Relaxed structures from a DFT study of an adlayer of Cp on Ni-terminated δ-Ni2Si(100) (axes b < a < c)

They can include metastable forms and reference structures, such as a clean host or a free molecule. Learned potentials proposed many of the starting structures, and made any amorphous part.

A slab (C30H30Ni72Si36), relaxed in rev-vdW-DF2 with the first 48 atoms held:
168
Lattice="13.1821 0 0 -5.6624 11.904 0 0 0 25" pbc="T T F"
Ni -0.02 1.707 6
Ni 10.021 3.691 6
Ni 6.881 5.675 6
Ni 3.74 7.659 6
Ni 0.599 9.643 6
Ni -2.542 11.627 6
Ni 4.464 1.849 6.646
Ni 1.323 3.833 6.646
Ni -1.818 5.817 6.646
Ni 8.223 7.801 6.646
Ni 5.083 9.785 6.646
Ni 1.942 11.769 6.646
Si 8.826 1.8 6.872
Si 5.686 3.784 6.872
Si 2.545 5.768 6.872
Si -0.596 7.752 6.872
Si -3.737 9.736 6.872
Si 6.305 11.72 6.872
Si 2.235 1.8 7.232
Si -0.905 3.784 7.232
Si 9.136 5.768 7.232
Si 5.995 7.752 7.232
Si 2.854 9.736 7.232
Si -0.286 11.72 7.232
Ni 11.055 1.849 7.459
Ni 7.914 3.833 7.459
Ni 4.773 5.817 7.459
Ni 1.632 7.801 7.459
Ni -1.508 9.785 7.459
Ni -4.649 11.769 7.459
Ni 6.571 1.707 8.104
Ni 3.43 3.691 8.104
Ni 0.289 5.675 8.104
Ni -2.851 7.659 8.104
Ni 7.19 9.643 8.104
Ni 4.049 11.627 8.104
Ni 3.47 0.277 8.508
Ni 0.33 2.261 8.508
Ni 10.371 4.245 8.508
Ni 7.23 6.229 8.508
Ni 4.09 8.213 8.508
Ni 0.949 10.197 8.508
Ni 12.169 0.135 9.154
Ni 9.028 2.119 9.154
Ni 5.887 4.103 9.154
Ni 2.747 6.087 9.154
Ni -0.394 8.071 9.154
Ni -3.535 10.055 9.154
Si 4.678 2.139 9.338
Si 1.493 4.131 9.28
Si 8.431 8.125 9.338
Si 5.28 10.094 9.262
Si 7.79 0.198 9.361
Si -1.62 6.125 9.383
Si 1.837 8.121 9.72
Si 1.202 0.154 9.771
Si 11.226 2.158 9.775
Si 8.1 4.146 9.754
Si 4.982 6.114 9.751
Si -1.314 10.069 9.783
Ni 2.428 2.102 9.889
Ni 9.33 6.084 9.891
Ni 6.195 8.039 9.898
Ni 3.042 10.06 9.885
Ni 5.566 0.099 10.006
Ni -0.734 4.076 9.998
Ni 3.823 4.18 10.524
Ni 0.591 6.248 10.536
Ni 7.518 10.129 10.545
Ni 10.02 0.266 10.589
Ni 6.934 2.292 10.6
Ni -2.518 8.168 10.665
Ni 0.008 1.782 11.003
Ni 3.784 7.71 10.983
Ni -2.481 11.7 11.03
Ni 9.995 3.783 11.052
Ni 6.86 5.66 11.114
Ni 0.693 9.608 11.064
Ni 1.313 3.816 11.529
Ni 5.068 9.775 11.457
Ni 4.461 1.88 11.608
Si 2.564 5.758 11.633
Ni 8.225 7.786 11.59
Ni 1.919 11.76 11.621
Ni -1.806 5.822 11.691
Si -0.534 7.711 12.004
Si 6.269 11.698 11.988
Si 8.786 1.728 12.098
Si 5.645 3.776 12.136
Si 9.118 5.733 12.149
Si -3.809 9.706 12.066
Si 2.25 1.802 12.198
Ni 11.032 1.88 12.243
Si 5.969 7.766 12.208
Ni -1.523 9.742 12.228
Si 2.884 9.77 12.201
Ni -4.665 11.767 12.181
Si -0.834 3.802 12.444
Ni 4.699 5.845 12.432
Si -0.281 11.797 12.392
Ni 1.772 7.749 12.461
Ni 7.917 3.832 12.569
Ni 3.33 3.802 12.912
Ni 0.473 5.685 12.918
Ni 6.578 1.787 13.003
Ni 7.04 9.682 12.958
Ni 4.154 11.543 13.034
Ni -2.991 7.602 13.287
H -1.218 9.805 13.886
H 11.157 1.987 13.972
C -0.786 10.87 14.072
H 0.623 1.391 14.219
C -1.187 2.768 14.174
C 3.595 5.909 14.334
C 2.756 7.104 14.275
H 3.188 8.081 14.473
C 2.739 4.788 14.629
C 1.401 6.713 14.578
H 1.305 10.12 14.584
C 7.849 3.426 14.65
H 8.939 3.437 14.704
C 1.375 5.279 14.738
H 4.639 5.966 14.664
C 5.561 11.351 14.727
H -2.743 11.87 14.651
H 11.766 0.384 14.789
C -0.008 2.091 14.765
H 7.779 7.716 14.844
C 6.283 10.072 14.839
C 7.139 2.167 14.928
H 9.233 5.443 14.884
C 9.634 6.444 14.94
C 0.39 10.587 14.944
H 0.657 7.402 14.981
C 8.858 7.645 14.956
C -1.762 11.522 14.979
H 7.633 1.205 15.072
C -2.179 6.796 15.147
H 3.065 3.878 15.151
C 7.01 4.477 15.181
H 7.222 5.542 15.152
H -1.353 6.096 15.215
C -3.429 8.73 15.166
H -3.695 9.78 15.239
H 7.323 10.107 15.202
C 4.223 11.155 15.152
C 11.453 3.559 15.309
H 10.562 4.167 15.257
H 0.603 4.732 15.276
C -2.114 8.202 15.304
C 5.337 9.156 15.441
H 9.208 0.052 15.456
C 5.91 2.51 15.537
H -1.22 8.771 15.55
C 4.123 9.792 15.616
C 5.849 3.914 15.692
H 5.553 8.121 15.71
H 5.159 1.803 15.871
C 0.114 2.448 16.077
H 5.023 4.46 16.141
H 3.229 9.359 16.065
C 0.104 11.002 16.211
C -1.235 11.564 16.235
C -0.959 3.357 16.418
H 0.889 2.103 16.762
H 3.937 0.064 17.122
H 0.77 10.937 17.072
H -1.123 3.807 17.397

A slab (C35H35Ni72Si36), relaxed in rev-vdW-DF2 with the first 48 atoms held:
178
Lattice="13.1821 0 0 -5.6624 11.904 0 0 0 25" pbc="T T F"
Ni -0.02 1.707 6
Ni 10.021 3.691 6
Ni 6.881 5.675 6
Ni 3.74 7.659 6
Ni 0.599 9.643 6
Ni -2.542 11.627 6
Ni 4.464 1.849 6.646
Ni 1.323 3.833 6.646
Ni -1.818 5.817 6.646
Ni 8.223 7.801 6.646
Ni 5.083 9.785 6.646
Ni 1.942 11.769 6.646
Si 8.826 1.8 6.872
Si 5.686 3.784 6.872
Si 2.545 5.768 6.872
Si -0.596 7.752 6.872
Si -3.737 9.736 6.872
Si 6.305 11.72 6.872
Si 2.235 1.8 7.232
Si -0.905 3.784 7.232
Si 9.136 5.768 7.232
Si 5.995 7.752 7.232
Si 2.854 9.736 7.232
Si -0.286 11.72 7.232
Ni 11.055 1.849 7.459
Ni 7.914 3.833 7.459
Ni 4.773 5.817 7.459
Ni 1.632 7.801 7.459
Ni -1.508 9.785 7.459
Ni -4.649 11.769 7.459
Ni 6.571 1.707 8.104
Ni 3.43 3.691 8.104
Ni 0.289 5.675 8.104
Ni -2.851 7.659 8.104
Ni 7.19 9.643 8.104
Ni 4.049 11.627 8.104
Ni 3.47 0.277 8.508
Ni 0.33 2.261 8.508
Ni 10.371 4.245 8.508
Ni 7.23 6.229 8.508
Ni 4.09 8.213 8.508
Ni 0.949 10.197 8.508
Ni 12.169 0.135 9.154
Ni 9.028 2.119 9.154
Ni 5.887 4.103 9.154
Ni 2.747 6.087 9.154
Ni -0.394 8.071 9.154
Ni -3.535 10.055 9.154
Si 7.805 0.189 9.325
Si 4.66 2.165 9.309
Si 1.534 4.149 9.326
Si -1.614 6.138 9.307
Si 8.419 8.124 9.314
Si 5.284 10.098 9.274
Si 4.962 6.117 9.728
Si -1.329 10.082 9.748
Si 1.198 0.165 9.761
Si 11.235 2.14 9.765
Si 8.097 4.117 9.785
Si 1.822 8.1 9.762
Ni 5.555 0.101 9.889
Ni 2.434 2.107 9.935
Ni -0.7 4.095 9.874
Ni 9.329 6.082 9.888
Ni 6.176 8.027 9.901
Ni 3.042 10.039 9.871
Ni 7.479 10.123 10.527
Ni 10.037 0.28 10.634
Ni 6.882 2.171 10.577
Ni 3.82 4.272 10.627
Ni 0.678 6.222 10.635
Ni -2.506 8.221 10.598
Ni -0.039 1.789 11.046
Ni 10.099 3.763 11.009
Ni 6.841 5.684 11.053
Ni 3.705 7.549 11.117
Ni 0.533 9.576 11.105
Ni -2.506 11.639 11.057
Ni 4.443 1.847 11.531
Ni -1.795 5.801 11.531
Ni 8.18 7.771 11.543
Ni 5.024 9.701 11.454
Ni 1.881 11.67 11.545
Ni 1.336 3.807 11.562
Si 6.219 11.683 12.043
Si 8.711 1.623 12.111
Si 5.656 3.721 12.091
Si 2.553 5.685 12.104
Si -0.647 7.687 12.075
Si 2.768 9.63 12.126
Si -3.831 9.674 12.074
Ni -4.714 11.73 12.112
Si -0.883 3.771 12.179
Ni 7.932 3.767 12.174
Si 9.132 5.734 12.183
Si 5.963 7.692 12.208
Si -0.34 11.71 12.185
Si 2.203 1.748 12.313
Ni 10.947 1.868 12.409
Ni -1.574 9.77 12.537
Ni 1.57 7.738 12.601
Ni 4.822 5.785 12.711
Ni -2.938 7.624 12.945
Ni 7.027 9.66 12.932
Ni 3.386 3.663 12.988
Ni 4.061 11.358 13.011
Ni 6.51 1.67 13.061
Ni 0.271 5.599 13.096
H 3.468 0.841 14.168
C 11.863 2.603 14.179
H -0.62 1.78 14.284
C -0.865 4.02 14.345
C 2.728 1.627 14.359
H 7.687 5.974 14.398
H 3.033 7.471 14.369
H 3.909 9.102 14.434
C 4.567 9.96 14.54
C 10.499 2.558 14.554
H 5.559 4.439 14.595
C 1.968 7.53 14.628
C -1.689 9.546 14.628
H 1.2 11.435 14.604
C 5.478 5.534 14.661
H -1.052 7.408 14.727
C -1.888 8.097 14.652
C 6.019 9.753 14.723
H 9.992 1.644 14.82
H 8.253 1.816 14.809
H 0.113 4.121 14.825
H 1.77 5.312 14.769
H -0.699 9.971 14.806
H 0.874 0.475 14.867
C 3.234 2.896 14.93
C 10.072 3.875 14.928
C -2.028 4.719 14.867
H 6.364 8.73 14.937
C 6.477 0.467 15.006
C 7.201 1.717 15.043
H 4.302 3.128 14.98
C 6.783 6.137 14.982
C 1.287 6.275 14.967
C -3.231 7.839 15.045
C 1.515 1.326 15.088
H -2.012 5.755 15.175
C -2.904 10.118 15.162
C 4.207 11.175 15.185
H 9.069 4.138 15.262
H 9.54 6.886 15.368
C -3.824 9.111 15.375
H -3.066 11.173 15.35
H 3.193 11.484 15.446
C 6.456 10.848 15.545
C 1.517 8.501 15.582
H 1.844 9.538 15.634
C 4.59 5.994 15.739
H 8.352 9.225 15.76
C 5.392 11.692 15.809
H 3.551 5.712 15.852
H 7.457 10.977 15.948
C 5.44 0.556 15.984
C 1.292 2.321 16.025
C 6.575 2.537 16.042
C 2.346 3.267 15.952
C 0.502 6.524 16.117
C 6.671 6.851 16.148
H -0.934 11.675 16.232
H 6.894 3.538 16.329
H 11.101 0.683 16.428
C 0.637 7.884 16.473
C 5.522 1.809 16.614
H 2.481 4.1 16.639
H -0.11 5.793 16.647
C 5.301 6.782 16.606
H 0.443 2.375 16.707
H 7.473 7.377 16.666
H 0.119 8.375 17.297
H 4.855 2.167 17.396
H 4.91 7.268 17.5

A slab (C35H35Ni72Si36), relaxed in rev-vdW-DF2 with the first 48 atoms held:
178
Lattice="13.1821 0 0 -5.6624 11.904 0 0 0 25" pbc="T T F"
Ni -0.02 1.707 6
Ni 10.021 3.691 6
Ni 6.881 5.675 6
Ni 3.74 7.659 6
Ni 0.599 9.643 6
Ni -2.542 11.627 6
Ni 4.464 1.849 6.646
Ni 1.323 3.833 6.646
Ni -1.818 5.817 6.646
Ni 8.223 7.801 6.646
Ni 5.083 9.785 6.646
Ni 1.942 11.769 6.646
Si 8.826 1.8 6.872
Si 5.686 3.784 6.872
Si 2.545 5.768 6.872
Si -0.596 7.752 6.872
Si -3.737 9.736 6.872
Si 6.305 11.72 6.872
Si 2.235 1.8 7.232
Si -0.905 3.784 7.232
Si 9.136 5.768 7.232
Si 5.995 7.752 7.232
Si 2.854 9.736 7.232
Si -0.286 11.72 7.232
Ni 11.055 1.849 7.459
Ni 7.914 3.833 7.459
Ni 4.773 5.817 7.459
Ni 1.632 7.801 7.459
Ni -1.508 9.785 7.459
Ni -4.649 11.769 7.459
Ni 6.571 1.707 8.104
Ni 3.43 3.691 8.104
Ni 0.289 5.675 8.104
Ni -2.851 7.659 8.104
Ni 7.19 9.643 8.104
Ni 4.049 11.627 8.104
Ni 3.47 0.277 8.508
Ni 0.33 2.261 8.508
Ni 10.371 4.245 8.508
Ni 7.23 6.229 8.508
Ni 4.09 8.213 8.508
Ni 0.949 10.197 8.508
Ni 12.169 0.135 9.154
Ni 9.028 2.119 9.154
Ni 5.887 4.103 9.154
Ni 2.747 6.087 9.154
Ni -0.394 8.071 9.154
Ni -3.535 10.055 9.154
Si 7.799 0.175 9.32
Si 4.668 2.168 9.334
Si 1.523 4.153 9.33
Si -1.617 6.143 9.305
Si 8.41 8.108 9.312
Si 5.275 10.075 9.295
Si 1.228 0.183 9.749
Si 11.265 2.173 9.703
Si 1.811 8.103 9.736
Si 8.114 4.121 9.784
Si 4.942 6.111 9.782
Si -1.323 10.088 9.762
Ni 5.565 0.105 9.886
Ni 2.444 2.111 9.925
Ni -0.713 4.113 9.909
Ni 9.327 6.08 9.895
Ni 3.037 10.032 9.92
Ni 6.167 8.028 9.959
Ni 10.028 0.279 10.525
Ni 7.589 10.153 10.507
Ni 6.904 2.192 10.607
Ni 3.736 4.233 10.601
Ni -2.525 8.247 10.604
Ni 0.676 6.244 10.665
Ni 0 1.77 11.005
Ni 6.924 5.748 11.019
Ni 3.653 7.678 11.044
Ni 10.112 3.623 11.105
Ni 0.597 9.612 11.094
Ni -2.564 11.625 11.11
Ni -1.874 5.814 11.519
Ni 5.052 9.695 11.542
Ni 4.512 1.81 11.584
Ni 1.301 3.826 11.551
Ni 8.216 7.851 11.577
Ni 1.955 11.746 11.587
Si 6.3 11.682 11.639
Si 5.654 3.759 11.934
Si 8.879 1.736 11.966
Si -0.647 7.681 12.015
Si -3.778 9.738 12.131
Si 2.257 1.806 12.228
Si -0.946 3.747 12.219
Ni 7.909 3.799 12.198
Si 2.461 5.715 12.192
Si 9.094 5.796 12.199
Si 2.841 9.67 12.228
Si -0.283 11.651 12.153
Ni 4.743 5.803 12.27
Si 6.045 7.742 12.351
Ni -4.726 11.823 12.428
Ni 11.163 1.736 12.542
Ni 1.591 7.761 12.646
Ni -1.515 9.772 12.551
Ni 7.115 9.787 12.876
Ni 4.172 11.542 12.888
Ni 3.402 3.656 13.009
Ni 0.144 5.517 13.038
Ni -2.885 7.685 13.003
Ni 6.6 1.595 13.17
H 4.852 5.912 13.987
C 5.558 6.84 14.071
C 13.067 0.03 14.353
C 12.246 1.24 14.35
H 10.329 5.243 14.403
H 0.373 8.095 14.379
H 1.993 4.42 14.536
H 7.509 5.748 14.518
H 1.588 10.434 14.48
C 10.884 0.847 14.58
H -0.534 2.218 14.619
H 3.929 8.311 14.629
C -1.589 9.635 14.64
C 6.523 10.817 14.56
H 0.918 0.022 14.71
C 1.428 8.194 14.668
C 5.167 11.304 14.674
C 7.722 2.459 14.843
C 6.41 3.02 14.802
H 8.654 3.021 14.818
H 6.168 4.077 14.776
H -0.29 6.091 14.828
C -2.018 8.238 14.791
H -0.545 9.9 14.817
H 4.388 2.047 14.938
C 5.466 1.959 14.917
C 6.751 6.45 14.861
C 4.857 7.83 14.92
C 7.583 1.043 15.001
H 10.155 1.532 15.003
C 2.773 3.775 14.967
C -0.661 5.051 14.958
H -1.339 7.416 14.993
H 6.814 9.841 14.977
H 8.383 0.322 15.119
C 6.188 0.742 15.053
H 1.565 1.869 15.103
C -2.105 4.803 15.058
C 1.802 9.552 15.075
C -2.672 10.436 15.163
H 4.392 10.725 15.184
H -2.647 11.524 15.248
C -3.346 8.241 15.264
H 0.088 11.676 15.264
C -3.719 9.603 15.52
C 2.313 2.511 15.555
H 9.29 7.36 15.586
C 1.813 7.346 15.79
H 4.109 5.349 15.913
H 1.669 6.274 15.851
C 3.655 4.36 15.966
C 6.726 7.132 16.044
H -4.657 9.918 15.967
C 10.842 3.972 16.129
C -0.08 4.34 16.09
C 5.562 7.988 16.078
C 2.352 9.504 16.337
H 0.951 4.392 16.418
H 9.87 3.627 16.48
C 2.914 2.341 16.779
C -1.083 3.686 16.77
H 7.462 7.053 16.844
C 2.351 8.133 16.78
H 5.292 8.646 16.903
H 2.702 10.354 16.925
C 3.748 3.491 17.034
H 2.785 1.492 17.451
H -0.951 3.093 17.675
H 2.719 7.78 17.742
H 4.335 3.654 17.938

A slab (C35H35Ni72Si36), relaxed in rev-vdW-DF2 with the first 48 atoms held:
178
Lattice="13.1821 0 0 -5.6624 11.904 0 0 0 25" pbc="T T F"
Ni -0.02 1.707 6
Ni 10.021 3.691 6
Ni 6.881 5.675 6
Ni 3.74 7.659 6
Ni 0.599 9.643 6
Ni -2.542 11.627 6
Ni 4.464 1.849 6.646
Ni 1.323 3.833 6.646
Ni -1.818 5.817 6.646
Ni 8.223 7.801 6.646
Ni 5.083 9.785 6.646
Ni 1.942 11.769 6.646
Si 8.826 1.8 6.872
Si 5.686 3.784 6.872
Si 2.545 5.768 6.872
Si -0.596 7.752 6.872
Si -3.737 9.736 6.872
Si 6.305 11.72 6.872
Si 2.235 1.8 7.232
Si -0.905 3.784 7.232
Si 9.136 5.768 7.232
Si 5.995 7.752 7.232
Si 2.854 9.736 7.232
Si -0.286 11.72 7.232
Ni 11.055 1.849 7.459
Ni 7.914 3.833 7.459
Ni 4.773 5.817 7.459
Ni 1.632 7.801 7.459
Ni -1.508 9.785 7.459
Ni -4.649 11.769 7.459
Ni 6.571 1.707 8.104
Ni 3.43 3.691 8.104
Ni 0.289 5.675 8.104
Ni -2.851 7.659 8.104
Ni 7.19 9.643 8.104
Ni 4.049 11.627 8.104
Ni 3.47 0.277 8.508
Ni 0.33 2.261 8.508
Ni 10.371 4.245 8.508
Ni 7.23 6.229 8.508
Ni 4.09 8.213 8.508
Ni 0.949 10.197 8.508
Ni 12.169 0.135 9.154
Ni 9.028 2.119 9.154
Ni 5.887 4.103 9.154
Ni 2.747 6.087 9.154
Ni -0.394 8.071 9.154
Ni -3.535 10.055 9.154
Si 7.815 0.182 9.342
Si 4.659 2.163 9.311
Si 1.514 4.163 9.341
Si -1.61 6.115 9.297
Si 8.399 8.102 9.272
Si 5.288 10.088 9.375
Si 1.206 0.19 9.727
Si 1.818 8.122 9.742
Si 11.251 2.12 9.789
Si 8.107 4.113 9.775
Si 4.944 6.112 9.782
Si -1.303 10.089 9.751
Ni 5.571 0.107 9.902
Ni 2.415 2.122 9.904
Ni -0.721 4.077 9.945
Ni 9.329 6.064 9.873
Ni 3.058 10.04 9.913
Ni 6.18 8.025 9.976
Ni 6.877 2.191 10.542
Ni -2.463 8.155 10.512
Ni 7.488 10.234 10.548
Ni 3.739 4.213 10.603
Ni 0.638 6.264 10.58
Ni 10.077 0.224 10.661
Ni 10.117 3.719 11.046
Ni 6.903 5.724 11.001
Ni 3.681 7.709 11.049
Ni -2.512 11.691 11
Ni -0.005 1.638 11.118
Ni 0.568 9.604 11.113
Ni 4.421 1.847 11.531
Ni -1.807 5.854 11.549
Ni 8.231 7.745 11.513
Ni 1.231 3.836 11.587
Si -3.728 9.715 11.628
Ni 5.142 9.675 11.649
Ni 1.934 11.701 11.573
Si 8.766 1.703 12.05
Si 2.473 5.73 12.033
Si 5.644 3.703 12.083
Si -0.628 7.743 12.132
Si 6.315 11.614 12.122
Si 2.175 1.823 12.206
Ni 7.916 3.798 12.153
Si 9.166 5.737 12.176
Ni 4.742 5.795 12.24
Si 2.879 9.699 12.201
Si -0.303 11.73 12.21
Si -0.971 3.814 12.332
Ni 11.004 1.764 12.435
Si 6.092 7.685 12.43
Ni -1.592 9.809 12.427
Ni -4.522 11.683 12.514
Ni 1.639 7.828 12.64
Ni 6.538 1.695 12.942
Ni -2.932 7.74 12.893
Ni 7.417 9.576 12.918
Ni 3.351 3.645 13.02
Ni 0.292 5.765 12.988
Ni 4.033 11.474 13.121
H 4.801 5.89 13.979
C 5.675 6.642 14.136
H 7.373 5.136 14.205
C 11.694 2.27 14.347
C -1.221 3.725 14.408
C -2.517 9.717 14.401
C -3.27 10.954 14.356
H 2.869 0.013 14.507
H -0.718 1.523 14.524
H 3.951 1.659 14.533
C 10.308 2.08 14.558
C -4.658 10.656 14.564
H 0.395 10.939 14.624
H 7.784 1.048 14.662
C 3.303 2.513 14.743
C 6.814 5.906 14.735
H 2.788 7.308 14.662
C 1.706 7.45 14.7
C -3.453 8.644 14.652
C 8.396 9.219 14.719
H -1.479 9.68 14.741
H 5.956 10.083 14.683
C 9.708 3.375 14.81
C 10.679 4.335 14.761
H 3.33 9.756 14.797
H 9.851 1.146 14.874
C 6.723 1.18 14.91
H -0.298 4.041 14.895
H 1.265 5.278 14.93
H 10.523 5.406 14.874
C 0.828 6.284 14.88
H 8.652 3.527 15.026
H -5.377 11.371 14.961
H 4.915 4.051 15.058
C 3.839 10.666 15.113
C 3.866 3.78 15.157
C 5.211 7.523 15.241
H -3.191 7.737 15.212
H 4.394 8.227 15.168
C 5.281 10.717 15.248
C 0.271 11.872 15.169
H 7.585 8.73 15.261
H 1.371 1.52 15.404
C 1.096 8.522 15.422
C 2.046 2.371 15.476
H 1.508 9.516 15.556
C -0.261 6.704 15.69
C 6.385 2.091 15.984
C 6.985 6.31 16.027
C -0.094 8.066 15.999
H 6.822 3.076 16.141
C 2.992 4.354 16.097
H -1.057 6.066 16.064
C 3.315 11.414 16.247
C 5.148 0.182 16.284
C 1.88 3.474 16.289
C 5.992 7.317 16.34
C 5.6 11.511 16.349
H 2.267 11.511 16.516
H 3.159 5.293 16.623
H -0.767 8.661 16.616
H 7.739 5.933 16.719
H -1.231 11.389 16.718
H 6.6 11.739 16.718
C 5.441 1.494 16.796
C 10.045 0.024 16.967
H 1.035 3.663 16.952
H 5.896 7.842 17.29
H 4.977 1.941 17.674
H 9.967 0.64 17.861

A slab (C35H35Ni72Si36), relaxed in rev-vdW-DF2 with the first 48 atoms held:
178
Lattice="13.1821 0 0 -5.6624 11.904 0 0 0 25" pbc="T T F"
Ni -0.02 1.707 6
Ni 10.021 3.691 6
Ni 6.881 5.675 6
Ni 3.74 7.659 6
Ni 0.599 9.643 6
Ni -2.542 11.627 6
Ni 4.464 1.849 6.646
Ni 1.323 3.833 6.646
Ni -1.818 5.817 6.646
Ni 8.223 7.801 6.646
Ni 5.083 9.785 6.646
Ni 1.942 11.769 6.646
Si 8.826 1.8 6.872
Si 5.686 3.784 6.872
Si 2.545 5.768 6.872
Si -0.596 7.752 6.872
Si -3.737 9.736 6.872
Si 6.305 11.72 6.872
Si 2.235 1.8 7.232
Si -0.905 3.784 7.232
Si 9.136 5.768 7.232
Si 5.995 7.752 7.232
Si 2.854 9.736 7.232
Si -0.286 11.72 7.232
Ni 11.055 1.849 7.459
Ni 7.914 3.833 7.459
Ni 4.773 5.817 7.459
Ni 1.632 7.801 7.459
Ni -1.508 9.785 7.459
Ni -4.649 11.769 7.459
Ni 6.571 1.707 8.104
Ni 3.43 3.691 8.104
Ni 0.289 5.675 8.104
Ni -2.851 7.659 8.104
Ni 7.19 9.643 8.104
Ni 4.049 11.627 8.104
Ni 3.47 0.277 8.508
Ni 0.33 2.261 8.508
Ni 10.371 4.245 8.508
Ni 7.23 6.229 8.508
Ni 4.09 8.213 8.508
Ni 0.949 10.197 8.508
Ni 12.169 0.135 9.154
Ni 9.028 2.119 9.154
Ni 5.887 4.103 9.154
Ni 2.747 6.087 9.154
Ni -0.394 8.071 9.154
Ni -3.535 10.055 9.154
Si 7.797 0.177 9.329
Si 4.671 2.166 9.341
Si 1.522 4.157 9.337
Si -1.612 6.143 9.311
Si 8.41 8.102 9.294
Si 5.269 10.073 9.284
Si 1.228 0.188 9.745
Si 11.268 2.173 9.7
Si 1.803 8.105 9.746
Si -1.317 10.088 9.744
Si 8.117 4.116 9.784
Si 4.94 6.104 9.784
Ni 5.565 0.1 9.9
Ni 2.446 2.114 9.927
Ni -0.712 4.116 9.919
Ni 9.329 6.079 9.891
Ni 6.163 8.021 9.946
Ni 3.031 10.031 9.919
Ni 10.022 0.276 10.527
Ni 7.56 10.149 10.478
Ni 6.91 2.183 10.609
Ni 3.737 4.229 10.606
Ni -2.502 8.242 10.611
Ni 0.659 6.272 10.687
Ni 0.006 1.772 11.008
Ni 6.924 5.737 11.017
Ni 3.656 7.669 11.041
Ni 10.121 3.612 11.111
Ni 0.55 9.594 11.129
Ni -2.546 11.632 11.1
Ni -1.873 5.826 11.524
Ni 5.047 9.685 11.526
Ni 4.517 1.807 11.591
Ni 1.3 3.838 11.559
Ni 8.211 7.837 11.555
Ni 1.956 11.732 11.602
Si 6.302 11.691 11.628
Si 5.659 3.752 11.938
Si 8.89 1.723 11.983
Si -3.773 9.745 11.969
Si -0.668 7.695 12.115
Si 2.258 1.809 12.229
Si -0.94 3.751 12.231
Ni 7.916 3.785 12.193
Si 2.46 5.717 12.197
Si 9.099 5.776 12.19
Si 2.845 9.661 12.225
Si -0.294 11.628 12.171
Ni 4.746 5.796 12.273
Si 6.046 7.735 12.341
Ni -4.717 11.813 12.416
Ni 11.182 1.73 12.558
Ni 1.597 7.76 12.651
Ni -1.571 9.781 12.652
Ni 7.105 9.794 12.837
Ni 4.219 11.523 12.895
Ni 3.401 3.655 13.018
Ni -2.889 7.639 13.015
Ni 0.13 5.533 13.062
Ni 6.599 1.599 13.17
H 4.909 5.872 13.993
C 5.596 6.81 14.064
H 10.253 4.756 14.3
C 12.306 1.174 14.365
H 0.376 8.168 14.414
C 7.493 11.887 14.375
H 1.987 4.456 14.543
H 7.572 5.745 14.465
H 8.792 9.157 14.48
H 1.638 10.451 14.468
C 10.947 0.753 14.572
H -0.502 2.165 14.621
C 1.456 8.219 14.644
H 3.967 8.262 14.648
C -3.348 8.873 14.617
C 6.633 10.748 14.58
H -0.65 6.1 14.744
C -2.252 9.851 14.728
H -2.435 10.931 14.699
C 5.262 11.21 14.667
H 0.995 0.002 14.772
C 6.398 2.986 14.838
H 6.161 4.045 14.831
C 6.827 6.458 14.814
C 5.45 1.925 14.917
H 4.371 2.016 14.94
C 7.708 2.421 14.873
H 8.64 2.98 14.866
C -0.754 5 14.907
C 4.909 7.8 14.92
C 6.169 0.7 15.015
C 7.566 1.002 14.989
H 10.2 1.417 14.997
C 2.76 3.803 14.973
C -2.134 4.493 14.991
C 1.874 9.566 15.047
H 8.37 0.28 15.088
H 1.53 1.911 15.118
H 6.946 9.823 15.086
H 4.487 10.618 15.16
H 0.064 11.624 15.163
C -2.95 7.688 15.289
H 9.596 6.832 15.498
C 2.285 2.546 15.566
C -1.303 9.252 15.627
H 1.662 6.295 15.81
C 1.836 7.362 15.758
H 4.123 5.359 15.911
C -1.701 7.957 15.933
C 3.658 4.375 15.966
C 6.838 7.169 15.982
C 5.654 7.994 16.048
H -0.4 9.726 16.007
C 10.928 3.714 16.12
C -0.088 4.453 16.084
C 2.435 9.504 16.304
H 0.925 4.656 16.41
H 10.024 3.225 16.483
H -1.157 7.261 16.57
H 7.613 7.127 16.748
C 2.405 8.132 16.745
C 2.894 2.366 16.784
C -0.983 3.682 16.792
H 5.404 8.665 16.869
H 2.809 10.344 16.892
C 3.746 3.505 17.034
H 2.758 1.518 17.456
H -0.769 3.159 17.723
H 2.78 7.767 17.701
H 4.343 3.659 17.933
